Relaxed structures from a DFT study of interstitial Mg at the threading screw (c-type) dislocation in GaN (P63mc)

They can include metastable forms and reference structures, such as a clean host or a free molecule. Learned potentials proposed many of the starting structures, and made any amorphous part.

The defect in the dipole's cell (Ga336MgN336), relaxed in r2SCAN:
673
Lattice="17.5781 -19.2567 2.5678 20.6375 19.2567 -2.5087 0 0 10.3674" pbc="T T T"
N 16.97 10.526 -1.359
N 15.382 13.289 -1.431
N 20.147 10.544 -1.251
N 23.318 10.562 -1.298
N 24.896 13.335 -1.286
N 18.555 13.299 -1.208
N 21.726 13.321 -1.166
N 20.119 16.081 -0.96
N 23.292 16.096 -0.991
Ga 13.751 8.689 -0.937
Ga 26.521 8.739 -0.863
Ga 15.346 11.443 -0.83
Ga 15.346 5.945 -0.67
Ga 24.929 5.987 -0.656
Ga 16.943 8.696 -0.698
Ga 23.332 8.728 -0.658
Ga 24.924 11.484 -0.722
Ga 20.14 8.711 -0.602
Ga 18.54 11.448 -0.634
Ga 21.733 11.468 -0.599
Ga 16.937 14.191 -0.601
Ga 18.544 5.96 -0.516
Ga 21.738 5.975 -0.509
Ga 20.128 14.208 -0.473
Ga 23.32 14.225 -0.509
Ga 16.955 3.213 -0.333
Ga 20.147 3.225 -0.282
Ga 23.332 3.241 -0.343
Ga 18.515 16.952 -0.266
N 4.242 3.24 -0.246
Ga 21.703 16.966 -0.229
Ga 12.194 0.467 0.019
Ga 15.383 0.472 -0.011
Ga 18.564 0.474 -0.001
Ga 21.731 0.483 0.004
Ga 24.867 0.506 -0.029
N 7.49 3.228 0.058
N 32.817 3.348 0.103
N 9.259 0.393 0.234
Ga 2.626 2.29 0.238
Ga 23.368 -2.271 0.362
Ga 5.823 2.287 0.356
Ga 34.414 2.295 0.428
Ga 13.823 -2.273 0.486
N 9.05 5.942 0.494
Ga 26.538 -2.272 0.576
Mg 30.507 0.332 0.636
N 31.227 6.02 0.556
N 10.618 8.692 0.677
Ga 24.964 -5.038 0.757
N 8.944 -3.134 0.784
N 10.736 3.21 0.802
N 29.519 3.343 0.792
N 29.65 8.764 0.776
N 7.429 -5.913 0.932
Ga 12.242 -5.008 0.921
Ga 10.631 -2.233 0.944
Ga 9.047 2.385 0.87
Ga 7.391 5.028 0.87
Ga 32.908 5.13 0.923
N 12.221 5.937 0.959
N 28.02 6.034 0.973
N 13.793 8.686 1.019
Ga 28.125 -5.057 1.143
N 31.346 -3.17 1.071
Ga 31.28 2.611 1.091
Ga 8.984 7.771 1.138
N 26.468 8.764 1.09
N 15.392 11.428 1.124
Ga 10.65 -7.751 1.166
N 24.892 11.512 1.232
N 5.811 -3.156 1.32
N 15.372 5.915 1.287
N 24.896 5.967 1.299
N 16.966 8.679 1.255
N 23.311 8.727 1.295
N 18.557 11.452 1.318
N 16.985 14.204 1.35
Ga 29.738 -7.808 1.414
Ga 9.061 -4.971 1.376
N 13.799 3.135 1.43
N 26.478 3.191 1.368
Ga 10.582 5.02 1.382
Ga 29.665 5.15 1.417
N 18.553 5.93 1.439
N 21.729 5.948 1.445
N 20.14 8.701 1.351
N 21.725 11.48 1.353
N 23.306 14.259 1.445
Ga 7.476 -7.756 1.518
N 34.524 -3.191 1.485
Ga 29.643 -2.336 1.497
Ga 12.163 7.779 1.52
N 20.141 14.234 1.48
Ga 31.326 -5.046 1.621
N 16.972 3.165 1.623
N 23.326 3.188 1.614
Ga 28.094 7.858 1.588
Ga 13.757 10.526 1.619
N 7.16 -0.365 1.666
N 28.094 0.355 1.655
N 20.152 3.18 1.674
Ga 26.514 10.592 1.735
N 18.56 16.994 1.687
N 21.716 17.005 1.725
Ga 5.874 -5.022 1.793
N 4.162 -0.386 1.808
N 32.902 -0.385 1.801
Ga 15.348 7.776 1.824
Ga 15.371 13.244 1.804
Ga 7.394 -2.246 1.894
N 1.026 -0.407 1.853
N 36.086 -0.408 1.903
N 15.411 0.398 1.945
N 24.934 0.42 1.931
Ga 28.11 2.324 1.897
Ga 13.751 5.025 1.857
Ga 26.52 5.075 1.853
Ga 24.926 7.822 1.867
Ga 16.952 10.518 1.872
Ga 23.332 10.565 1.932
Ga 24.925 13.33 1.943
N 29.303 -0.42 2.004
N 12.248 0.292 1.974
N 18.583 0.421 1.955
N 21.759 0.428 1.96
Ga 12.228 2.221 2.049
Ga 18.546 7.787 1.988
Ga 21.739 7.804 2.003
Ga 20.143 10.54 1.979
Ga 18.55 13.273 2.019
Ga 32.9 -2.293 2.102
Ga 16.95 5.04 2.088
Ga 23.335 5.063 2.091
Ga 21.734 13.302 2.064
Ga 4.246 -2.275 2.19
N 2.614 2.354 2.194
Ga 20.145 5.051 2.159
Ga 23.321 16.061 2.236
N 15.38 -16.023 2.349
N 18.601 -16.02 2.264
N 17.015 -2.33 2.277
N 20.204 -2.323 2.252
N 23.401 -2.327 2.32
Ga 8.802 0.348 2.31
Ga 15.38 2.29 2.311
Ga 24.929 2.319 2.282
N 5.801 2.382 2.305
Ga 20.132 16.038 2.267
N 13.835 -2.353 2.437
Ga 18.563 2.302 2.391
Ga 21.748 2.311 2.391
N 34.414 2.375 2.399
N 17.004 -13.279 2.527
N 20.21 -13.284 2.519
N 18.614 -5.063 2.483
N 21.807 -5.066 2.521
N 18.611 -10.542 2.617
N 17.018 -7.796 2.639
N 20.212 -7.805 2.615
N 15.42 -5.068 2.591
N 26.627 -2.353 2.552
Ga 2.601 0.464 2.592
Ga 5.714 0.477 2.587
N 23.421 -13.295 2.69
N 13.823 -13.226 2.7
N 15.42 -10.519 2.708
N 21.813 -10.55 2.683
N 23.409 -7.81 2.742
N 25.001 -5.066 2.711
Ga 17.002 -0.447 2.696
Ga 20.173 -0.443 2.695
Ga 23.346 -0.436 2.712
Ga 26.507 -0.446 2.718
Ga 34.516 0.444 2.663
Ga 37.665 0.455 2.67
Ga 17.005 -16.971 2.818
N 13.817 -7.795 2.815
Ga 13.843 -0.451 2.752
Ga 31.644 0.896 2.809
N 8.963 2.274 2.827
N 7.42 5.057 2.823
N 25.012 -10.563 2.906
N 12.206 -10.504 2.949
N 12.232 -5.076 2.872
N 10.677 -2.413 2.903
N 32.892 5.214 2.878
N 26.597 -7.818 3.012
Ga 18.613 -3.195 2.974
Ga 21.794 -3.194 3
Ga 4.199 3.212 2.98
Ga 18.606 -14.218 3.074
N 10.609 -7.749 3.122
N 28.195 -5.081 3.101
Ga 15.443 -3.198 3.07
Ga 10.715 -0.526 3.108
N 31.238 2.784 3.057
N 9.029 7.759 3.095
Ga 15.421 -14.211 3.163
Ga 21.79 -14.222 3.151
Ga 20.2 -11.465 3.246
Ga 20.205 -5.95 3.177
Ga 17.029 -5.946 3.209
Ga 24.985 -3.184 3.155
Ga 17.02 -11.459 3.258
Ga 18.614 -8.706 3.263
Ga 21.793 -8.711 3.318
Ga 23.383 -5.953 3.293
N 9.008 -4.976 3.336
Ga 7.374 3.178 3.271
N 10.627 4.967 3.344
Ga 23.38 -11.475 3.399
Ga 13.847 -11.415 3.426
Ga 15.439 -8.691 3.361
N 29.784 -7.814 3.371
Ga 13.855 -5.954 3.397
Ga 12.301 -3.226 3.372
N 29.934 -2.49 3.447
Ga 32.973 3.392 3.413
N 29.599 5.162 3.368
Ga 24.969 -8.724 3.522
N 7.428 -7.734 3.475
N 12.205 7.744 3.477
N 28.053 7.854 3.544
Ga 12.242 -8.673 3.599
Ga 26.549 -5.97 3.572
N 31.421 -5.101 3.575
N 13.794 10.515 3.574
Ga 10.652 -11.413 3.736
Ga 10.654 -5.912 3.743
Ga 28.185 -3.249 3.665
Ga 8.978 5.919 3.719
N 26.482 10.593 3.69
Ga 28.149 -8.725 3.845
N 5.841 -4.969 3.75
N 28.003 2.301 3.834
N 13.798 4.983 3.815
N 26.466 5.062 3.809
Ga 31.291 6.009 3.775
N 15.38 7.756 3.779
N 24.897 7.813 3.821
N 16.972 10.523 3.825
N 15.386 13.281 3.756
Ga 9.061 -8.663 3.931
N 7.426 -2.162 3.852
N 18.558 7.773 3.94
Ga 10.572 8.687 3.905
N 20.148 10.542 3.932
N 23.315 10.566 3.886
N 24.894 13.342 3.898
Ga 29.754 -5.98 3.988
Ga 9.078 -3.151 3.989
N 33.011 -2.287 4.044
Ga 29.772 -0.646 3.964
N 12.242 2.179 3.993
Ga 10.562 3.136 3.995
Ga 29.622 3.346 4.012
N 16.97 5.01 4.043
N 23.31 5.04 4.045
N 21.731 7.791 3.956
Ga 29.698 8.758 4.004
N 18.563 13.291 3.97
N 21.727 13.321 4.018
N 4.253 -2.227 4.145
N 20.144 5.025 4.112
Ga 7.475 -5.912 4.161
N 24.885 2.286 4.235
Ga 12.154 5.925 4.187
Ga 28.082 6.04 4.221
Ga 13.751 8.688 4.247
N 20.126 16.077 4.223
N 23.293 16.098 4.192
Ga 31.41 -3.319 4.335
N 15.384 2.249 4.265
N 18.562 2.267 4.345
N 21.733 2.276 4.345
Ga 26.507 8.762 4.325
Ga 15.348 11.438 4.356
Ga 5.894 -3.166 4.546
N 2.646 0.505 4.545
N 5.846 0.538 4.519
Ga 15.346 5.945 4.514
Ga 24.918 5.996 4.528
Ga 16.943 8.694 4.486
Ga 23.327 8.732 4.526
Ga 18.543 11.443 4.548
Ga 24.919 11.492 4.463
N 20.156 -0.48 4.648
N 31.364 0.418 4.616
N 34.528 0.495 4.618
N 37.684 0.497 4.623
Ga 26.512 3.262 4.592
Ga 20.139 8.71 4.581
Ga 21.732 11.469 4.584
Ga 16.949 14.179 4.576
Ga 34.543 -3.252 4.702
N 13.775 -0.5 4.708
N 16.976 -0.485 4.651
N 23.311 -0.481 4.665
N 26.405 -0.485 4.673
Ga 13.743 3.2 4.653
Ga 18.543 5.96 4.668
Ga 21.735 5.976 4.675
Ga 20.131 14.206 4.711
Ga 23.319 14.228 4.675
N 17 -16.91 4.775
Ga 23.329 3.243 4.843
N 18.596 -3.22 4.929
Ga 7.503 -0.398 4.905
Ga 28.035 0.503 4.871
N 4.247 3.239 4.937
Ga 16.955 3.213 4.851
Ga 20.146 3.225 4.902
Ga 18.523 16.944 4.922
N 18.605 -14.17 5.029
N 15.391 -3.22 5.026
N 21.796 -3.225 4.956
Ga 32.946 -0.541 5.021
Ga 4.257 -0.446 5.043
Ga 21.705 16.965 4.955
N 15.41 -14.162 5.12
N 21.798 -14.168 5.104
N 20.207 -5.963 5.131
N 24.997 -3.234 5.114
Ga 1.061 -0.461 5.083
Ga 36.1 -0.48 5.135
N 10.461 -0.398 5.088
N 17.009 -11.43 5.212
N 20.206 -11.438 5.199
N 18.609 -8.696 5.216
N 17.006 -5.951 5.163
N 23.408 -5.974 5.249
Ga 12.195 0.468 5.202
Ga 15.383 0.472 5.173
Ga 18.567 0.474 5.183
Ga 21.736 0.484 5.188
Ga 24.882 0.511 5.154
N 7.492 3.227 5.242
N 15.412 -8.672 5.314
N 21.808 -8.709 5.271
N 12.165 -3.191 5.335
N 32.898 3.279 5.344
N 23.405 -11.456 5.352
N 13.824 -11.377 5.379
N 13.796 -5.941 5.353
N 9.259 0.393 5.419
Ga 2.633 2.289 5.422
Ga 18.601 -16.046 5.491
N 25.005 -8.734 5.477
N 26.6 -5.988 5.528
Ga 17.006 -2.275 5.506
Ga 20.191 -2.275 5.48
Ga 23.372 -2.269 5.543
Ga 5.825 2.286 5.54
Ga 15.421 -16.047 5.56
N 12.201 -8.667 5.554
N 28.213 -3.226 5.606
Ga 34.503 2.257 5.628
Ga 20.195 -13.294 5.748
N 10.61 -11.406 5.692
N 10.589 -5.911 5.702
Ga 18.612 -5.025 5.714
Ga 21.793 -5.031 5.75
Ga 13.824 -2.272 5.669
Ga 26.545 -2.264 5.746
N 9.05 5.939 5.678
N 31.248 5.989 5.735
Ga 17.022 -13.29 5.756
Ga 18.612 -10.536 5.848
N 28.196 -8.741 5.801
Ga 20.204 -7.784 5.846
Ga 15.428 -5.022 5.822
Ga 23.374 -13.308 5.917
Ga 13.881 -13.216 5.94
Ga 15.446 -10.505 5.943
Ga 21.791 -10.546 5.912
N 9.018 -8.666 5.886
Ga 17.027 -7.77 5.872
N 29.795 -5.972 5.945
Ga 24.969 -5.035 5.939
Ga 31.303 2.347 5.922
N 29.602 3.242 5.95
N 10.617 8.684 5.861
Ga 13.838 -7.765 6.046
Ga 23.384 -7.796 5.971
N 8.944 -3.13 5.968
N 10.737 3.208 5.986
N 29.66 8.75 5.96
Ga 24.974 -10.568 6.133
N 7.428 -5.905 6.117
Ga 12.243 -5.004 6.105
Ga 10.632 -2.231 6.127
Ga 9.048 2.384 6.054
Ga 7.391 5.026 6.054
Ga 32.907 5.081 6.133
N 12.221 5.934 6.143
Ga 12.247 -10.503 6.179
Ga 26.557 -7.811 6.238
N 28.07 5.985 6.176
N 13.793 8.681 6.202
Ga 28.133 -5.057 6.322
N 31.402 -3.193 6.262
Ga 8.982 7.766 6.321
N 26.485 8.745 6.279
N 15.392 11.419 6.309
Ga 10.65 -7.743 6.35
N 16.967 8.674 6.44
N 24.899 11.505 6.417
N 5.812 -3.153 6.504
N 15.374 5.912 6.471
N 24.911 5.956 6.484
N 20.146 8.694 6.534
N 23.318 8.721 6.48
N 18.566 11.435 6.501
N 21.73 11.476 6.538
N 17.005 14.159 6.526
Ga 29.74 -7.807 6.598
Ga 9.061 -4.966 6.56
Ga 29.698 -2.308 6.583
N 13.8 3.133 6.614
N 26.517 3.168 6.553
Ga 10.582 5.018 6.566
Ga 29.72 5.06 6.592
N 18.556 5.927 6.623
N 21.737 5.943 6.629
N 23.31 14.257 6.629
Ga 7.473 -7.747 6.702
N 34.554 -3.209 6.651
Ga 12.163 7.776 6.704
N 20.145 14.229 6.665
Ga 31.331 -5.054 6.825
N 28.213 0.356 6.836
N 16.974 3.163 6.807
N 23.34 3.182 6.8
Ga 28.115 7.827 6.772
Ga 13.757 10.52 6.803
N 7.16 -0.363 6.85
N 20.157 3.178 6.858
Ga 26.522 10.581 6.919
N 18.558 16.983 6.878
N 21.717 17.005 6.909
Ga 5.873 -5.018 6.977
N 1.027 -0.408 7.038
N 4.163 -0.385 6.992
N 32.955 -0.432 6.954
Ga 13.752 5.023 7.041
Ga 26.536 5.055 7.032
Ga 15.349 7.773 7.007
Ga 15.371 13.238 6.983
Ga 7.395 -2.243 7.078
N 29.494 -0.353 7.115
N 36.084 -0.419 7.095
N 15.412 0.397 7.128
N 18.586 0.421 7.139
N 21.767 0.426 7.144
N 24.956 0.412 7.114
Ga 28.163 2.296 7.065
Ga 24.934 7.813 7.051
Ga 16.954 10.514 7.055
Ga 23.337 10.56 7.116
Ga 24.928 13.326 7.127
N 12.249 0.291 7.158
Ga 12.229 2.22 7.233
Ga 18.548 7.784 7.172
Ga 21.744 7.799 7.187
Ga 20.15 10.531 7.164
Ga 18.563 13.251 7.205
Ga 21.739 13.299 7.247
Ga 32.939 -2.341 7.276
Ga 16.952 5.039 7.272
Ga 20.149 5.049 7.343
Ga 23.344 5.058 7.276
N 18.614 -16.017 7.446
Ga 4.247 -2.274 7.374
N 20.202 -2.323 7.436
N 2.616 2.354 7.378
Ga 23.323 16.061 7.42
N 15.412 -16.016 7.519
N 17.014 -2.331 7.46
N 23.395 -2.329 7.502
Ga 8.803 0.349 7.495
Ga 15.381 2.29 7.495
Ga 24.95 2.312 7.465
N 5.802 2.383 7.489
Ga 20.137 16.036 7.451
N 13.835 -2.354 7.62
Ga 18.566 2.301 7.575
Ga 21.755 2.309 7.574
N 34.457 2.336 7.587
N 17.007 -13.278 7.711
N 20.211 -13.284 7.702
N 18.612 -5.064 7.667
N 21.802 -5.067 7.704
N 26.61 -2.38 7.722
Ga 31.375 0.401 7.707
N 18.61 -10.542 7.801
N 17.015 -7.798 7.824
N 20.21 -7.806 7.799
N 15.419 -5.069 7.775
Ga 2.6 0.464 7.777
Ga 5.714 0.478 7.772
N 23.421 -13.299 7.873
N 13.819 -13.248 7.894
N 21.811 -10.552 7.866
N 15.417 -10.526 7.896
N 23.404 -7.816 7.925
N 24.99 -5.076 7.895
Ga 13.844 -0.452 7.936
Ga 26.532 -0.465 7.87
Ga 17.003 -0.448 7.88
Ga 20.177 -0.443 7.878
Ga 23.355 -0.439 7.896
Ga 34.496 0.429 7.852
Ga 37.661 0.453 7.851
N 31.268 2.306 7.934
Ga 17.026 -16.971 8
N 13.816 -7.798 7.999
N 8.963 2.274 8.011
N 7.419 5.058 8.007
N 25.007 -10.575 8.088
N 12.208 -10.513 8.135
N 12.232 -5.078 8.057
N 10.678 -2.414 8.087
N 32.852 5.084 8.074
N 26.582 -7.849 8.192
Ga 18.611 -3.195 8.158
Ga 21.789 -3.194 8.184
Ga 4.199 3.212 8.165
Ga 15.43 -14.216 8.35
Ga 18.61 -14.218 8.259
Ga 21.79 -14.224 8.335
N 10.611 -7.753 8.307
N 28.154 -5.169 8.272
Ga 15.442 -3.2 8.254
Ga 24.968 -3.191 8.339
Ga 10.715 -0.528 8.292
N 9.028 7.758 8.279
Ga 17.021 -11.46 8.443
Ga 20.199 -11.466 8.43
Ga 18.613 -8.707 8.448
Ga 20.201 -5.952 8.361
Ga 17.027 -5.948 8.394
Ga 15.436 -8.697 8.546
Ga 21.789 -8.714 8.502
Ga 23.373 -5.958 8.476
N 9.009 -4.978 8.52
N 29.812 -2.688 8.497
Ga 7.374 3.178 8.455
Ga 32.866 3.191 8.496
N 10.627 4.967 8.528
N 29.657 5.016 8.549
Ga 23.376 -11.48 8.582
Ga 13.843 -11.433 8.614
N 29.782 -7.829 8.554
Ga 13.854 -5.957 8.582
Ga 12.301 -3.228 8.556
Ga 24.957 -8.741 8.707
N 7.433 -7.741 8.659
N 12.205 7.744 8.662
N 28.075 7.805 8.725
Ga 12.242 -8.681 8.783
Ga 26.517 -6.012 8.759
N 31.411 -5.119 8.772
Ga 28.097 -3.354 8.817
N 13.792 10.515 8.759
Ga 10.657 -11.439 8.917
Ga 10.655 -5.916 8.927
N 5.844 -4.971 8.934
Ga 8.977 5.918 8.903
N 26.489 10.575 8.873
Ga 28.145 -8.735 9.027
N 7.427 -2.163 9.036
Ga 29.56 -0.907 9.01
N 28.005 2.247 9.029
N 13.798 4.983 8.998
N 26.476 5.038 8.986
Ga 31.296 5.965 8.964
N 15.38 7.757 8.963
N 24.903 7.803 9.004
Ga 9.064 -8.674 9.114
N 18.558 7.774 9.124
N 21.733 7.791 9.14
Ga 10.571 8.686 9.089
Ga 29.743 -5.997 9.171
Ga 9.078 -3.153 9.172
N 33.058 -2.421 9.208
N 12.241 2.179 9.177
Ga 10.562 3.136 9.178
Ga 29.689 3.185 9.199
N 16.971 5.01 9.226
N 23.315 5.037 9.228
Ga 29.703 8.739 9.188
Ga 7.477 -5.916 9.344
N 4.254 -2.227 9.329
N 20.146 5.026 9.296
N 31.325 -0.284 9.423
N 15.384 2.249 9.449
N 24.889 2.277 9.417
Ga 12.154 5.925 9.371
Ga 28.113 5.979 9.391
Ga 31.364 -3.305 9.491
N 18.562 2.267 9.529
N 21.733 2.275 9.528
Ga 5.894 -3.168 9.729
N 2.641 0.505 9.729
N 5.844 0.539 9.704
N 16.974 -0.486 9.834
N 20.152 -0.481 9.831
N 23.301 -0.486 9.847
N 26.366 -0.517 9.829
N 34.483 0.483 9.811
N 37.67 0.496 9.805
Ga 13.743 3.199 9.837
Ga 26.518 3.251 9.78
Ga 34.57 -3.315 9.894
N 13.774 -0.502 9.892
N 17.006 -16.913 9.959
Ga 27.958 0.481 10.029
N 18.594 -3.222 10.113
N 21.792 -3.228 10.14
Ga 7.502 -0.398 10.089
N 18.602 -14.172 10.213
N 15.39 -3.223 10.21
Ga 32.983 -0.653 10.152
Ga 4.254 -0.445 10.226
N 15.406 -14.178 10.305
N 21.797 -14.168 10.288
N 17.003 -5.957 10.347
N 20.204 -5.965 10.315
N 24.991 -3.239 10.3
Ga 1.054 -0.459 10.265
Ga 36.086 -0.477 10.313
N 10.46 -0.399 10.272
N 17.005 -11.436 10.396
N 20.204 -11.439 10.383
N 18.606 -8.7 10.4
N 23.404 -5.977 10.433
N 23.403 -11.457 10.536
N 15.405 -8.689 10.499
N 21.806 -8.711 10.455
N 13.794 -5.948 10.537
N 12.164 -3.194 10.519
N 13.807 -11.424 10.566
Ga 18.6 -16.048 10.676
N 12.199 -8.683 10.739
N 25.002 -8.738 10.663
N 26.591 -5.996 10.717
Ga 17.005 -2.277 10.69
Ga 20.189 -2.276 10.664
Ga 15.419 -16.059 10.757
N 28.193 -3.243 10.783
Ga 17.014 -13.296 10.94
Ga 20.193 -13.295 10.932
N 10.61 -11.447 10.874
N 10.589 -5.919 10.886
Ga 18.609 -5.028 10.898
Ga 21.79 -5.033 10.934
Ga 18.608 -10.539 11.032
N 28.193 -8.744 10.985
Ga 20.201 -7.787 11.03
Ga 15.426 -5.026 11.006
Ga 13.843 -13.282 11.116
Ga 23.373 -13.308 11.101
Ga 15.43 -10.528 11.124
Ga 21.789 -10.547 11.096
N 9.02 -8.683 11.069
Ga 17.021 -7.779 11.055
N 29.784 -5.976 11.13
Ga 13.834 -7.773 11.23
Ga 23.382 -7.798 11.156
Ga 24.972 -10.569 11.318
Ga 12.241 -10.523 11.361
Ga 26.555 -7.814 11.426
